Relaxed point defects in Cu2InBSe4 (I-4)

Each is one defect in a periodic cell, named by the atoms that it adds and removes. Nearby atoms may have rearranged, and its site needn't be the most stable one. Unless it was free, the lattice is the bulk crystal's, which may come from another functional.

One interstitial Mn atom (B6Cu12In6MnSe24, charge -2, atomic moments summing to 3.1 μB), loosely relaxed in HSE06:
49
Lattice="2.7566 -8.2697 -5.4174 2.7566 8.2697 -5.4174 8.2697 -2.7566 5.4174" pbc="T T T"
Se 7.093 -1.054 -9.338
Cu 5.832 -2.468 -7.919
Se 4.003 -1.294 -6.974
Se 7.1 1.326 -6.953
Se 3.832 4.291 -7
Se 9.288 -1.251 -6.823
In 5.544 -5.53 -5.369
Cu 2.761 -2.643 -5.414
In 11.016 0.023 -5.387
Cu 8.308 -2.895 -5.252
In 5.521 0.013 -5.337
Se 10.022 -4.104 -4.102
Se 4.001 1.731 -4.137
Se 12.407 -1.621 -3.959
Se 4.167 -3.898 -3.93
Se 6.648 3.835 -3.925
Se 6.872 -7.089 -3.814
Se 6.805 -1.65 -3.836
Se 9.718 1.664 -3.838
B 11.181 -2.884 -2.885
Cu 2.696 0.077 -2.93
Cu 8.426 -5.423 -2.797
B 5.475 -2.79 -2.774
B 5.237 2.757 -2.838
B 5.548 -8.194 -2.669
Cu 2.711 -5.474 -2.714
Cu 7.921 5.286 -2.49
Cu 8.669 0.281 -1.992
Se 9.984 -1.738 -1.728
Se 4.253 -1.465 -1.741
Se 6.372 1.541 -1.712
Se 6.633 -4.075 -1.631
Se 9.919 4.134 -1.612
Se 1.209 1.446 -1.499
Se 4.36 4.071 -1.508
Se 9.92 -6.933 -1.439
In 8.531 2.364 -0.358
Cu 5.391 0.011 -0.185
Cu 10.577 0.191 -0.245
In 2.78 -2.733 -0.077
In 8.112 -2.582 -0.073
Cu 5.52 -5.486 -0.002
Cu 0.05 -0.008 -0.037
Mn 8.099 -0.055 0.926
Se 9.482 -4.282 1.411
Se 6.291 -1.459 1.454
Se 9.822 1.355 1.97
B 8.292 -5.401 2.624
B 8.566 0.231 2.996
